Relaxed structures: amorphous SiO2/HfO2 with an oxide layer of 75% Sc and 25% Dy

Each slab has the added oxide between SiO2 below and HfO2 above. Learned potentials melted, quenched and relaxed it. DFT then relaxed only its middle, for up to 12 steps.

A slab (Dy2Hf24O108Sc6Si24), relaxed in r2SCAN:
164
Lattice="10.5 0 0 0 10.5 0 0 0 29" pbc="T T F"
O 7.549 8.555 5.341
O 9.002 6.321 5.522
O 10.416 8.448 5.477
O 5.518 10.246 5.685
O 6.22 2.295 5.872
Si 8.935 7.883 5.882
O 3.552 1.296 5.982
O 8.865 1.651 6.065
O 2.024 6.709 6.134
O 2.268 9.375 6.094
O 0.997 1.225 6.21
O 8.237 4.099 6.332
O 0.493 4.634 6.28
Si 5.123 1.172 6.362
Si 1.264 8.144 6.381
Si 6.49 9.203 6.419
Si 2.34 0.419 6.616
Si 7.66 2.62 6.584
Si 9.44 5.14 6.55
Si 10.136 1.412 7.035
Si 1.809 5.321 7.001
O 3.163 4.462 7.303
O 5.609 8.139 7.275
O 8.773 8.165 7.49
O 7.305 10.165 7.468
O 9.89 0.076 7.914
O 0.75 8.021 7.93
O 5.156 1.197 8
O 9.471 5.821 8.028
O 10.246 2.674 8.064
O 2.434 0.303 8.226
O 7.465 2.416 8.188
Si 8.641 9.618 8.192
O 1.423 5.681 8.554
O 5.323 3.706 8.7
Si 4.047 4.688 8.695
O 4.529 6.225 8.706
Si 0.167 6.698 8.726
Si 5.025 7.752 8.751
Si 6.013 2.256 8.897
O 3.753 8.69 9.167
Si 2.96 10.043 9.579
Si 10.003 2.923 9.671
O 6.263 7.819 9.777
O 8.353 9.421 9.775
O 3.315 4.396 10.111
O 10.266 7.046 10.2
O 1.624 9.522 10.345
O 6.318 1.754 10.377
O 8.896 2.024 10.377
O 3.832 0.456 10.555
O 0.207 3.869 10.67
Si 7.236 8.671 10.734
Si 7.564 2.51 11.239
O 7.237 4.054 11.156
Si 9.736 7.433 11.643
Si 3.567 4.717 11.678
O 8.111 7.636 11.689
O 6.401 9.61 11.688
Sc 5.277 0.662 11.867
Si 1.41 9.364 11.939
O 4.606 5.93 12.122
O 10.383 8.809 12.168
O 4.46 3.486 12.363
O 2.182 5.24 12.396
O 1.38 0.375 12.501
O 7.31 1.735 12.618
O 10.004 6.29 12.729
O 2.453 8.392 12.655
Sc 6.337 4.724 12.882
Hf 0.132 4.321 13.033
O 2.006 2.849 13.326
O 10.099 2.204 13.43
Si 1.086 1.544 13.523
O 8.549 4.137 13.48
Sc 3.23 6.777 13.452
O 4.662 0.959 13.714
Hf 3.9 2.975 14.326
O 6.496 6.122 14.361
Dy 8.41 6.971 14.388
Hf 8.168 2.253 14.488
O 6.103 3.497 14.549
O 3.431 4.774 14.925
O 0.385 4.871 14.883
O 1.422 1.044 15.016
Si 5.138 0.644 15.283
O 3.365 7.415 15.323
O 6.768 0.864 15.378
O 7.687 8.568 15.646
O 9.378 0.799 15.677
O 4.63 9.683 15.742
O 4.244 1.844 15.941
O 8.495 5.781 16.088
O 8.469 3.321 16.153
Hf 6.725 4.673 16.154
Si 0.38 1.01 16.253
Sc 5.905 8.019 16.53
Hf 10.035 4.59 16.635
Hf 3.132 5.849 16.62
Sc 2.877 8.965 16.77
Sc 8.009 10.117 16.812
O 5.146 5.824 16.881
O 0.987 10.227 17.034
O 0.399 2.381 17.148
O 1.766 7.34 17.287
O 1.536 4.643 17.386
O 6.171 3.363 17.527
O 6.338 9.744 17.761
O 4.377 8.075 17.897
O 6.988 6.876 18.065
O 9.928 5.974 18.238
O 9.303 9.399 18.349
O 3.399 2.719 18.685
O 2.864 9.881 18.724
Hf 1.524 2.92 18.84
O 3.322 5.809 18.793
Hf 1.336 6.257 19
Hf 0.728 9.879 19.029
Hf 5.23 6.431 19.091
Hf 5.263 2.905 19.178
Dy 8.688 7.448 19.249
Hf 4.88 9.764 19.213
O 5.743 1.06 19.743
O 0.807 1.222 19.724
O 5.904 4.693 19.846
O 0.684 8.018 19.812
O 0.947 4.48 19.871
O 5.891 8.177 19.931
O 4.609 2.89 21.462
O 9.861 2.894 21.452
O 4.61 6.387 21.462
O 9.861 6.386 21.452
O 4.614 9.887 21.46
O 9.864 9.886 21.452
O 1.889 2.882 21.654
O 7.136 2.886 21.657
O 1.889 6.382 21.656
O 7.138 6.385 21.658
O 1.891 9.883 21.651
O 7.138 9.885 21.653
Hf 0.779 1.131 21.936
Hf 6.026 1.134 21.946
Hf 0.775 4.632 21.939
Hf 6.024 4.636 21.947
Hf 0.778 8.131 21.937
Hf 6.027 8.135 21.945
Hf 3.359 2.881 23.046
Hf 8.613 2.885 23.04
Hf 3.361 6.381 23.046
Hf 8.614 6.383 23.041
Hf 3.361 9.881 23.043
Hf 8.615 9.883 23.038
O 4.657 1.135 23.417
O 9.909 1.137 23.406
O 4.654 4.636 23.42
O 9.907 4.637 23.413
O 4.656 8.134 23.417
O 9.909 8.133 23.408
O 2.214 1.13 23.467
O 7.469 1.134 23.467
O 2.213 4.63 23.469
O 7.467 4.635 23.47
O 2.214 8.133 23.468
O 7.468 8.136 23.468

A slab (Dy2Hf24O108Sc6Si24), relaxed in r2SCAN:
164
Lattice="10.5 0 0 0 10.5 0 0 0 29" pbc="T T F"
O 5.884 4.93 5.391
O 6.747 2.186 5.477
O 7.482 9.965 5.544
O 4.007 6.961 5.676
O 6.456 7.503 5.689
O 4.28 2.982 5.84
O 2.08 8.963 5.884
O 2.395 1.121 5.959
Si 5.82 3.424 6.047
O 1.711 3.65 6.043
O 1.597 6.34 6.013
Si 5.43 6.338 6.119
Si 7.099 0.85 6.344
Si 2.645 7.499 6.365
O 8.898 7.745 6.402
Si 7.484 8.54 6.355
Si 2.865 2.581 6.48
O 9.919 5.189 6.463
Si 1.023 4.974 6.654
Si 1.762 10.338 6.714
O 0.201 0.15 7.044
O 5.765 0.5 7.244
Si 9.241 6.435 7.292
O 8.332 1.097 7.364
O 6.34 3.605 7.588
O 5.428 6.012 7.734
O 7.07 8.876 7.903
O 7.943 5.783 7.983
O 2.886 7.628 7.97
O 3.097 2.569 8.08
Si 9.657 0.679 8.174
O 2.472 10.2 8.158
O 1.308 4.886 8.257
Si 6.574 5.019 8.371
O 10.321 6.966 8.413
Si 6.027 9.979 8.494
Si 3.154 8.936 8.892
O 10.076 2.051 8.968
O 4.735 9.194 9.022
Si 0.481 5.722 9.338
O 9.388 10.148 9.389
Si 3.139 2.642 9.697
O 6.499 0.357 9.802
O 6.139 4.798 9.867
O 10.179 4.476 10.04
O 4.257 1.583 10.235
O 1.669 2.475 10.314
Si 0.08 2.87 10.257
O 2.635 8.702 10.364
O 3.618 3.991 10.524
O 1.426 6.322 10.482
Si 5.703 1.242 10.928
O 8.127 8.405 10.915
Si 9.043 9.72 10.937
Si 6.461 4.282 11.331
O 6.553 2.632 11.352
O 7.83 5.061 11.624
O 9.992 2.46 11.676
O 10.454 9.563 11.748
Si 3.225 8.554 11.854
O 8.168 0.204 11.975
O 4.704 8.048 12.039
Si 3.683 4.147 12.134
Si 1.382 6.261 12.084
O 5.411 0.432 12.297
O 5.249 4.643 12.404
Dy 6.688 8.868 12.403
O 2.424 5.093 12.63
O 10.357 6.063 12.55
O 2.032 7.65 12.615
O 2.84 9.96 12.572
Si 8.781 5.656 12.798
O 3.45 2.925 13.194
Dy 8.796 1.911 13.256
O 8.048 6.998 13.378
Hf 0.919 9.762 13.414
Sc 3.8 0.88 13.688
O 8.826 4.358 13.754
O 1.857 0.882 14.268
O 9.94 0.408 14.416
Sc 2.243 3.8 14.846
O 6.73 8.993 14.761
O 0.846 8.416 14.892
O 5.447 1.586 15
O 0.3 3.141 15.149
O 3.9 9.834 15.245
O 1.61 5.78 15.273
O 6.91 5.404 15.449
Hf 7.636 7.213 15.404
Hf 5.862 3.69 15.458
O 7.952 2.728 15.564
O 4.017 4.444 15.686
Sc 9.332 4.365 15.695
Si 0.691 7.047 15.72
O 9.613 6.544 15.756
Hf 0.637 1.254 15.89
Hf 5.748 10.319 15.921
O 2.486 2.28 16.333
Hf 3.005 9.14 16.916
O 3.984 7.456 16.975
Sc 2.996 5.83 17.076
O 1.359 7.446 17.179
O 7.391 7.834 17.231
O 1.439 10.423 17.213
O 6.229 3.484 17.326
O 6.89 0.6 17.398
O 9.777 1.268 17.536
Hf 8.062 2.276 17.562
O 1.44 4.375 17.585
O 4.563 10.11 17.739
O 9.172 3.944 17.751
Hf 2.808 2.904 18.186
O 3.942 4.648 18.477
Sc 0.311 0.134 19.024
O 9.554 6.262 19.037
O 9.579 8.972 18.99
Hf 5.755 0.522 19.123
O 4.462 2.145 19.073
Hf 0.154 4.523 19.112
Hf 7.983 7.655 19.054
Hf 5.708 4.131 19.17
Sc 0.634 7.616 19.185
O 7.044 2.305 19.496
O 1.371 2.411 19.468
O 6.831 5.775 19.535
O 1.583 5.85 19.644
O 1.721 9.301 19.566
O 6.855 9.347 19.632
O 0.36 0.582 21.235
O 5.612 0.58 21.237
O 0.357 4.07 21.245
O 5.608 4.069 21.239
O 0.359 7.568 21.234
O 5.61 7.57 21.232
O 2.885 0.573 21.426
O 8.135 0.576 21.433
O 2.881 4.069 21.439
O 8.133 4.073 21.442
O 2.881 7.566 21.423
O 8.132 7.574 21.43
Hf 1.765 2.32 21.725
Hf 7.017 2.324 21.727
Hf 1.765 5.817 21.724
Hf 7.017 5.822 21.721
Hf 1.769 9.32 21.712
Hf 7.02 9.324 21.72
Hf 4.351 0.569 22.816
Hf 9.604 0.574 22.82
Hf 4.353 4.067 22.822
Hf 9.601 4.072 22.828
Hf 4.35 7.567 22.811
Hf 9.601 7.573 22.817
O 0.393 2.319 23.199
O 5.641 2.321 23.196
O 0.391 5.824 23.196
O 3.203 5.822 23.248
O 5.641 5.821 23.188
O 8.451 5.828 23.25
O 0.393 9.324 23.179
O 3.202 9.317 23.237
O 5.641 9.321 23.184
O 8.454 9.323 23.248
O 3.202 2.315 23.251
O 8.453 2.322 23.255

A slab (Dy2Hf24O108Sc6Si24), relaxed in r2SCAN:
164
Lattice="10.5 0 0 0 10.5 0 0 0 29" pbc="T T F"
O 0.84 8.941 5.335
O 9.098 7.178 5.578
O 3.725 9.862 5.599
O 5.346 7.885 5.655
O 8.989 4.465 5.84
O 6.382 10.398 5.789
O 1.665 0.791 5.902
O 8.192 1.866 5.995
O 4.191 5.452 6.031
Si 2.143 9.735 6.04
O 2.261 3.598 6.067
O 6.791 5.821 6.055
Si 9.937 8.491 6.114
Si 5.168 9.394 6.222
O 8.937 9.77 6.204
Si 8.383 5.905 6.325
Si 7.77 0.373 6.503
Si 5.375 6.476 6.453
Si 1.586 2.216 6.665
Si 9.028 3.075 6.692
O 0.037 2.566 6.871
Si 2.922 4.879 6.859
O 1.899 6.135 7.098
O 2.336 8.826 7.401
O 10.449 7.977 7.569
O 8.534 5.994 7.95
Si 1.474 7.513 7.877
O 5.347 9.317 7.851
O 7.542 0.557 8.099
O 2.355 1.893 8.051
O 5.153 6.781 8.05
O 8.458 3.424 8.19
O 3.437 4.273 8.289
O 8.269 8.608 8.81
Si 5.214 8.133 8.966
Si 2.932 2.97 9.104
Si 8.52 4.809 9.06
Si 8.365 10.183 9.21
O 1.601 7.534 9.487
O 9.857 0.164 9.553
O 3.903 8.699 9.724
O 4.446 2.7 9.751
O 6.954 4.651 9.763
O 9.824 4.639 10.025
O 6.228 7.774 10.15
O 1.912 3.523 10.213
Si 7.775 8.104 10.31
Si 2.44 8.648 10.349
Si 5.606 3.813 10.473
O 1.681 10.129 10.489
Si 0.326 0.5 10.825
O 7.812 9.788 10.771
O 0.051 2.119 10.895
Si 0.414 3.712 10.854
O 8.692 7.117 11.115
O 6.451 2.711 11.355
O 4.62 4.677 11.398
O 2.664 7.979 11.78
O 0.774 4.671 12.104
O 10.421 0.087 12.4
Sc 9.569 5.944 12.505
O 8.773 4.165 12.749
Si 6.017 2.142 12.787
Dy 2.95 4.063 12.767
O 6.259 0.579 12.88
Sc 7.844 10.09 12.858
O 0.468 7.45 13.143
O 6.824 8.426 13.107
Si 2.11 7.539 13.196
O 1.572 2.172 13.252
O 4.533 2.546 13.298
Si 0.378 1.228 13.653
O 2.755 6.172 13.754
O 9.35 1.793 13.889
O 6.937 2.781 14.021
Si 8.533 3.224 14.018
O 8.425 6.548 14.234
O 2.408 8.74 14.252
Si 7.535 7.916 14.445
O 8.646 9.151 14.617
Sc 0.146 8.794 14.676
O 0.756 0.291 14.965
O 3.19 4.037 15.124
Sc 4.856 2.893 15.294
O 8.891 3.977 15.398
Dy 3.008 10.242 15.622
O 4.866 0.885 15.792
Sc 2.819 5.775 15.783
O 6.644 7.507 15.755
Sc 7.715 5.495 15.885
O 0.777 7.486 15.938
O 5.993 4.403 15.958
O 4.242 6.07 17.321
O 4.283 9.267 17.299
O 1.792 9.781 17.44
O 4.282 2.679 17.486
O 1.651 5.62 17.524
O 9.521 5.837 17.485
O 9.586 2.34 17.621
O 1.564 2.391 17.605
O 9.73 9.376 17.591
O 6.819 9.525 17.631
Hf 5.562 0.697 17.701
O 6.772 2.392 17.664
Hf 5.667 7.748 17.742
O 6.86 5.923 17.768
Hf 0.22 7.566 17.814
Hf 0.279 0.679 17.986
Hf 0.218 4.044 17.951
Hf 5.58 4.199 17.953
Hf 3 9.422 19.049
O 4.078 0.679 19.104
Hf 8.157 2.346 19.134
Hf 2.944 2.488 19.067
Hf 2.985 5.98 19.091
Hf 8.205 9.416 19.121
Hf 8.246 5.904 19.208
O 4.137 7.69 19.278
O 9.346 0.621 19.425
O 9.337 4.139 19.394
O 4.061 4.298 19.372
O 9.306 7.624 19.362
O 1.576 7.687 19.382
O 6.791 7.722 19.522
O 1.559 0.668 19.589
O 6.821 0.67 19.581
O 1.507 4.123 19.568
O 6.829 4.141 19.597
O 2.699 2.418 21.24
O 7.948 2.43 21.231
O 2.701 5.924 21.238
O 7.951 5.916 21.231
O 2.697 9.421 21.239
O 7.946 9.417 21.23
O 0.174 2.423 21.426
O 5.422 2.423 21.426
O 0.177 5.924 21.43
O 5.425 5.921 21.424
O 0.171 9.423 21.425
O 5.42 9.423 21.427
Hf 1.291 0.672 21.721
Hf 6.537 0.672 21.714
Hf 1.294 4.172 21.722
Hf 6.545 4.172 21.717
Hf 1.293 7.673 21.724
Hf 6.54 7.672 21.713
Hf 3.959 2.42 22.822
Hf 9.206 2.422 22.815
Hf 3.961 5.92 22.82
Hf 9.206 5.92 22.817
Hf 3.956 9.42 22.822
Hf 9.204 9.42 22.814
O 2.665 0.671 23.193
O 5.107 0.672 23.246
O 7.914 0.673 23.179
O 10.354 0.672 23.243
O 2.67 4.173 23.192
O 5.112 4.171 23.244
O 7.917 4.174 23.192
O 10.359 4.17 23.245
O 2.667 7.673 23.195
O 5.11 7.67 23.243
O 7.915 7.669 23.183
O 10.356 7.673 23.247

A slab (Dy2Hf24O108Sc6Si24), relaxed in r2SCAN:
164
Lattice="10.5 0 0 0 10.5 0 0 0 29" pbc="T T F"
O 9.739 0.756 5.29
O 1.187 9.284 5.42
O 9.006 8.667 5.618
O 8.738 3.546 5.717
O 8.251 6.157 5.701
Si 10.173 9.781 5.876
O 3.973 8.956 6.019
O 6.047 0.08 6.135
O 2.245 6.961 6.077
Si 9.345 2.083 6.201
O 5.645 2.652 6.226
O 3.972 4.904 6.226
O 6.487 8.022 6.288
Si 2.411 8.58 6.291
Si 8.047 7.609 6.415
Si 8.325 4.835 6.638
O 3.032 2.526 6.744
Si 5.438 9.182 6.694
Si 6.451 1.424 6.938
O 0.265 2.458 6.867
Si 4.377 3.445 6.858
Si 2.793 5.747 7.005
O 8.058 1.578 7.061
Si 1.647 2.975 7.499
O 1.712 4.614 7.477
O 6.914 4.845 7.485
O 10.213 9.863 7.497
O 9.506 5.06 7.751
O 2.159 9.079 7.827
O 8.411 7.379 8.024
O 3.34 6.514 8.318
O 5.422 9.258 8.337
O 4.755 3.789 8.418
O 0.404 7.352 8.42
Si 0.667 8.96 8.441
O 5.941 1.275 8.471
Si 9.608 6.411 8.649
O 1.731 2.239 8.928
Si 6.05 4.673 8.866
Si 5.629 10.473 9.399
O 5.552 6.049 9.549
O 7.101 3.948 9.803
Si 3.999 6.455 9.845
O 0.563 9.421 9.97
O 9.348 5.948 10.141
O 4.201 0.049 10.182
Si 1.41 2.561 10.488
O 3.808 7.907 10.527
O 6.756 10.1 10.522
O 0.502 3.931 10.559
O 3.511 5.368 10.989
O 0.727 1.246 11.145
Si 9.805 4.803 11.185
Si 3.845 9.365 11.247
Si 7.148 3.516 11.325
O 2.71 2.934 11.356
Si 0.879 10.141 11.383
O 6.375 2.152 11.562
O 8.765 3.628 11.672
O 2.38 9.71 11.864
Si 6.663 9.708 12.128
Si 3.084 4.298 12.168
O 7.61 8.425 12.437
O 5.047 9.405 12.356
O 6.569 4.494 12.486
O 9.752 5.785 12.488
O 10.283 9.634 12.483
O 1.772 4.977 12.888
Sc 9.271 7.712 13.128
O 7.202 0.307 13.234
Sc 5.829 2.553 13.397
O 4.058 3.746 13.37
Sc 8.215 4.843 13.681
Sc 9.206 0.369 13.796
O 0.034 1.665 14.121
Si 0.939 5.199 14.275
O 7.637 2.997 14.365
O 8.168 6.651 14.513
O 0.688 6.809 14.509
O 10.052 4.346 14.563
O 9.349 9.064 14.964
O 5.369 1.945 15.414
O 1.784 4.408 15.42
O 5.116 8.576 15.491
Hf 0.254 2.722 15.739
Dy 3.716 3.449 15.708
Dy 7.219 8.198 15.732
O 5.747 4.529 15.941
Hf 0.427 8.207 15.934
O 2.333 8.904 15.995
O 1.991 1.723 16.17
Hf 6.945 2.891 16.186
O 9.082 1.671 16.384
Si 3.867 8.444 16.45
O 3.904 7.092 17.343
O 10.384 7.015 17.371
O 7.319 6.848 17.506
O 10.247 4.086 17.554
O 0.185 9.6 17.556
Hf 2.035 0.338 17.658
O 3.929 4.247 17.729
O 7.484 9.514 17.653
O 3.924 9.562 17.717
O 6.995 1.587 17.849
O 7.42 4.23 17.798
Sc 5.468 5.572 17.815
Hf 8.975 0.526 18.109
Hf 8.967 5.652 18.097
Sc 5.351 0.527 18.431
O 0.546 1.463 18.418
O 3.488 1.51 18.388
Hf 0.137 3.19 19.333
Hf 0.29 8.288 19.32
Hf 7.234 8.251 19.284
Hf 7.161 3.024 19.444
Hf 3.837 3.224 19.391
O 5.496 7.147 19.368
O 1.949 7.197 19.442
Hf 3.692 8.129 19.357
O 8.891 1.952 19.535
O 9.01 7.14 19.519
O 2.002 9.735 19.635
O 5.49 1.95 19.808
O 1.962 3.962 19.804
O 5.548 4.479 19.763
O 9.016 4.511 19.828
O 5.593 9.643 19.813
O 9.06 9.701 19.772
O 0.24 3.273 21.464
O 3.765 3.274 21.466
O 7.253 3.271 21.469
O 0.255 8.524 21.462
O 3.774 8.525 21.459
O 7.264 8.522 21.464
O 0.256 0.551 21.655
O 3.76 0.552 21.653
O 7.258 0.552 21.661
O 0.257 5.799 21.662
O 3.763 5.8 21.663
O 7.258 5.802 21.668
Hf 2.007 4.693 21.946
Hf 2.009 9.942 21.939
Hf 5.511 9.938 21.943
Hf 9.006 9.937 21.945
Hf 5.51 4.687 21.955
Hf 9.004 4.686 21.952
Hf 0.252 2.024 23.047
Hf 3.757 2.023 23.047
Hf 0.261 7.276 23.048
Hf 3.765 7.278 23.047
Hf 7.255 2.024 23.054
Hf 7.263 7.278 23.054
O 1.999 3.323 23.414
O 5.504 3.321 23.432
O 8.998 3.321 23.43
O 2.016 8.576 23.411
O 5.515 8.574 23.422
O 9.011 8.573 23.425
O 2.006 0.883 23.465
O 5.502 0.878 23.47
O 9.007 0.878 23.472
O 2.011 6.136 23.471
O 5.51 6.132 23.479
O 9.014 6.131 23.476

A slab (Dy2Hf24O108Sc6Si24), relaxed in r2SCAN:
164
Lattice="10.5 0 0 0 10.5 0 0 0 29" pbc="T T F"
O 8.508 2.124 5.412
O 8 7.351 5.423
O 0.157 7.94 5.38
O 2.84 7.321 5.463
O 0.565 1.267 5.567
O 5.411 6.386 5.627
O 2.162 9.77 5.577
O 5.884 2.443 5.652
O 3.276 1.653 5.783
O 7.429 4.682 5.781
O 9.048 9.944 5.778
Si 9.534 1 6.045
Si 1.643 8.293 5.96
Si 9.2 8.319 6.029
Si 7.337 3.072 6.086
Si 6.974 6.236 6.099
Si 1.981 0.748 6.192
Si 3.934 6.487 6.322
O 3.195 5.057 6.547
Si 4.66 1.943 6.602
O 4.979 0.571 7.417
O 9.583 1.3 7.649
O 9.196 7.953 7.632
O 1.437 8.235 7.556
O 7.467 2.858 7.694
O 4.41 3.12 7.691
O 7.012 6.582 7.7
O 1.915 0.639 7.838
Si 3.121 4.091 7.835
O 4.149 7.168 7.763
O 1.792 3.168 7.967
O 7.395 0.229 8.264
Si 8.22 1.629 8.452
Si 5.835 0.018 8.67
Si 8.152 7.243 8.66
Si 1.863 1.843 8.929
Si 1.411 7.878 9.131
O 5.246 9.087 9.136
O 3.157 4.957 9.172
Si 4.391 7.712 9.245
O 0.864 6.354 9.28
O 8.814 6.123 9.583
O 5.713 1.245 9.724
O 3.242 1.947 9.803
O 2.897 7.993 9.799
O 7.594 8.27 9.784
O 8.421 1.998 9.989
O 10.089 4.003 9.983
O 0.81 1.664 10.11
Si 10.234 5.588 10.145
O 5.065 6.44 10.131
O 0.478 8.849 10.054
Si 4.036 5.131 10.474
Si 4.645 2.088 10.563
O 4.976 3.748 10.673
Si 9.033 3.162 10.936
Si 7.572 8.596 11.372
O 7.911 4.122 11.559
Si 0.164 9.17 11.62
O 6.698 9.921 11.63
O 10.452 5.848 11.717
Si 0.81 1.736 11.772
O 3.341 5.48 11.826
Sc 6.449 5.292 11.942
O 9.09 8.872 11.927
O 4.737 1.334 11.992
O 0.543 0.142 12.073
O 9.884 2.47 12.125
O 4.315 9.102 12.159
O 7.091 7.326 12.313
Si 5.307 10.342 12.432
O 1.976 2.54 12.511
O 0.972 8.042 12.55
Si 0.46 6.535 13.091
O 5.457 4.582 13.371
Sc 3.036 8.34 13.401
Dy 3.137 4.123 13.575
O 1.679 5.865 13.882
O 2.228 9.968 13.864
O 5.67 10.479 13.982
O 9.651 6.614 14.053
Sc 7.888 7.626 14.273
O 7.324 6.058 15.219
Sc 5.808 4.499 15.343
O 3.824 8.574 15.325
O 4.135 3.22 15.366
O 7.733 9.297 15.354
O 7.631 3.401 15.724
Dy 9.151 5.004 15.655
O 4.44 5.909 15.687
Hf 2.064 10.031 15.758
O 0.492 8.656 15.869
Hf 5.563 10.092 15.883
O 3.777 0.604 16.167
O 0.619 0.894 16.241
Sc 9.479 9.974 16.189
Hf 3.895 7.229 16.908
O 6.152 1.171 16.969
Hf 4.09 2.344 17.186
O 9.644 6.216 17.348
O 5.598 8.577 17.305
Hf 7.563 2.561 17.509
O 2.245 3.318 17.631
O 5.728 3.695 17.556
O 9.437 3.661 17.563
O 2.248 6.248 17.637
O 2.377 8.91 17.624
O 9.443 8.874 17.806
O 8.862 0.989 17.869
Sc 0.481 2.232 17.889
Hf 0.596 7.604 17.914
O 4.856 6.412 18.609
O 3.555 1.122 18.743
Hf 2.159 4.764 19.117
Hf 9.306 5.12 19.117
O 0.733 0.742 19.154
O 7.402 6.216 19.224
Hf 6.024 8.049 19.157
Hf 5.863 4.801 19.262
Hf 2.543 10.113 19.286
Hf 9.462 10.127 19.298
O 0.515 6.151 19.447
O 7.601 3.565 19.494
O 0.532 3.63 19.646
O 4.022 3.962 19.692
O 0.624 8.806 19.695
O 7.653 9.049 19.742
O 4.194 8.824 19.752
O 2.364 4.875 21.363
O 5.861 4.882 21.36
O 9.363 4.876 21.358
O 2.365 10.123 21.362
O 5.862 10.131 21.358
O 9.359 10.127 21.359
O 9.362 7.599 21.549
O 2.362 2.346 21.554
O 9.363 2.349 21.554
O 5.861 2.354 21.552
O 2.362 7.596 21.556
O 5.862 7.604 21.559
Hf 0.613 3.463 21.844
Hf 4.111 3.466 21.844
Hf 7.612 3.467 21.841
Hf 0.613 8.712 21.841
Hf 4.11 8.715 21.846
Hf 7.613 8.717 21.842
Hf 2.361 0.877 22.946
Hf 5.861 0.88 22.942
Hf 9.36 0.878 22.944
Hf 2.361 6.126 22.947
Hf 5.861 6.13 22.947
Hf 9.361 6.129 22.941
O 0.612 4.833 23.315
O 4.113 4.834 23.319
O 7.612 4.835 23.315
O 0.61 10.082 23.312
O 4.113 10.084 23.319
O 7.612 10.085 23.317
O 0.612 2.024 23.373
O 4.111 2.026 23.37
O 7.611 2.027 23.367
O 0.609 7.275 23.37
O 4.109 7.276 23.374
O 7.615 7.277 23.369

A slab (Dy2Hf24O108Sc6Si24), relaxed in r2SCAN:
164
Lattice="10.5 0 0 0 10.5 0 0 0 29" pbc="T T F"
O 2.934 7.616 5.133
O 2.021 5.082 5.286
O 2.283 10.496 5.501
O 10.009 3.853 5.652
O 4.697 5.555 5.691
Si 3.159 6.142 5.816
O 1.854 2.555 5.906
O 7.084 4.106 5.907
Si 2.674 8.983 6.014
Si 1.091 3.98 6.084
O 6.705 0.15 6.265
Si 2.622 1.268 6.484
O 4.266 1.364 6.472
Si 8.585 3.684 6.498
O 9.384 10.019 6.461
Si 6.032 5.204 6.581
O 4.204 9.258 6.592
O 8.49 2.088 6.842
O 6.965 6.523 6.834
O 1.292 8.655 6.846
Si 5.177 0.056 6.871
Si 8.154 0.487 6.992
O 9.471 7.399 7.064
Si 10.236 8.835 7.257
O 2.877 6.383 7.404
O 1.141 4.42 7.651
O 8.774 4.814 7.678
Si 8.352 6.4 7.697
O 2.164 1.002 8.044
O 5.543 4.683 8.054
O 5.476 10.496 8.434
Si 2.068 5.465 8.467
O 8.065 0.122 8.57
O 10.206 9.215 8.838
O 8.487 6.7 9.279
O 3.097 4.729 9.475
O 1.162 6.25 9.52
Si 2.416 1.159 9.607
Si 6.033 4.749 9.65
O 3.576 2.251 9.715
O 4.608 8.466 9.742
Si 8.938 9.86 9.669
Si 4.768 10.07 9.839
O 5.614 6.241 10.023
O 7.556 4.578 10.209
O 3.187 10.367 10.158
O 1.099 1.644 10.382
O 7.837 8.89 10.361
Si 3.639 3.61 10.527
Si 8.56 5.799 10.628
O 5.233 3.799 10.679
O 9.431 0.323 10.845
Si 4.771 7.312 10.816
O 5.719 0.125 11.028
Sc 1.413 5.265 11.213
O 9.878 5.301 11.42
Si 0.09 1.176 11.575
O 3.444 6.748 11.577
Si 7.283 8.292 11.742
O 2.744 3.812 11.819
O 8.084 6.862 11.831
O 5.721 7.899 11.983
O 9.99 2.393 12.426
O 0.935 0.197 12.524
Si 6.263 0.373 12.555
O 7.327 9.546 12.802
O 7.122 1.665 12.89
O 1.413 6.283 12.983
Si 2.778 7.125 13.048
O 2.461 8.734 13.042
O 4.936 0.54 13.499
Sc 9.813 6.448 13.488
O 10.315 8.5 13.63
Si 1.078 9.503 13.579
O 7.426 3.816 14.046
Hf 8.883 2.362 14.074
Dy 5.496 2.823 14.335
O 3.785 7.042 14.286
O 8.08 7.128 14.376
O 9.143 0.43 14.587
Sc 8.322 9.073 14.753
Dy 4.065 9.44 14.783
O 9.749 5.061 14.865
O 1.625 10.079 15.013
Sc 7.548 5.392 15.175
O 6.387 9.627 15.347
O 5.428 4.933 15.524
O 10.337 2.412 15.552
O 6.645 1.776 15.729
O 2.313 5.102 15.837
Sc 0.015 0.426 16.079
Sc 0.671 4.21 16.33
Hf 3.845 6.2 16.268
Si 6.308 0.343 16.435
O 9.455 8.954 16.404
O 4.34 8.194 16.469
O 4.309 2.792 16.592
O 4.728 0.227 17.004
O 7.643 4.711 17.007
O 7.546 0.083 17.456
Hf 5.735 3.916 17.466
O 1.74 2.918 17.844
O 2.629 7.169 17.816
O 0.242 5.649 17.93
O 5.141 5.852 18.029
O 10.033 0.344 18.111
Hf 3.49 1.789 18.2
Hf 3.767 8.957 18.235
O 2.3 10.377 18.207
Hf 8.836 8.937 18.267
O 6.8 2.506 18.359
O 9.549 3.202 18.356
Hf 8.854 5.15 18.528
O 7.96 7.119 18.573
Hf 8.37 1.523 18.824
O 5.617 8.694 19.091
O 4.558 3.315 19.165
O 0.112 8.5 19.28
Hf 1.461 6.735 19.35
Hf 0.847 3.388 19.627
Hf 6.098 6.767 19.616
O 4.529 0.657 19.773
O 7.199 4.779 19.802
O 7.939 10.084 19.826
Hf 0.786 10.454 19.76
O 2.236 4.956 19.878
O 2.103 1.662 20.008
O 2.993 8.173 20.027
O 9.991 1.589 20.299
O 9.939 4.91 20.281
Hf 5.811 3.561 20.721
Hf 5.947 10.109 20.751
O 7.062 1.929 20.915
O 4.982 5.558 20.943
O 7.443 6.837 21.269
O 5.426 8.231 21.549
O 1.899 10.039 21.548
O 1.534 3.395 21.673
O 1.753 6.655 21.688
O 9.91 10.014 21.671
Hf 3.111 1.403 21.81
Hf 8.749 5.083 21.927
O 9.796 6.873 21.925
Hf 8.716 1.26 21.962
O 4.159 3.221 21.962
Hf 3.053 5.016 21.987
Hf 3.342 8.439 21.996
O 9.405 3.179 22.167
O 4.337 10.363 22.234
Hf 8.412 8.382 22.333
O 7.409 10.176 22.331
O 6.84 4.595 22.707
Hf 5.967 6.459 22.786
O 3.971 6.606 23.048
Hf 0.717 10.112 23.261
Hf 0.542 3.227 23.367
Hf 0.656 6.765 23.386
O 1.93 1.444 23.473
O 2.011 8.491 23.627
O 9.925 1.262 23.655
O 1.922 4.87 23.696
O 9.946 5.053 23.708
O 7.242 7.586 23.738
O 9.983 8.523 23.811
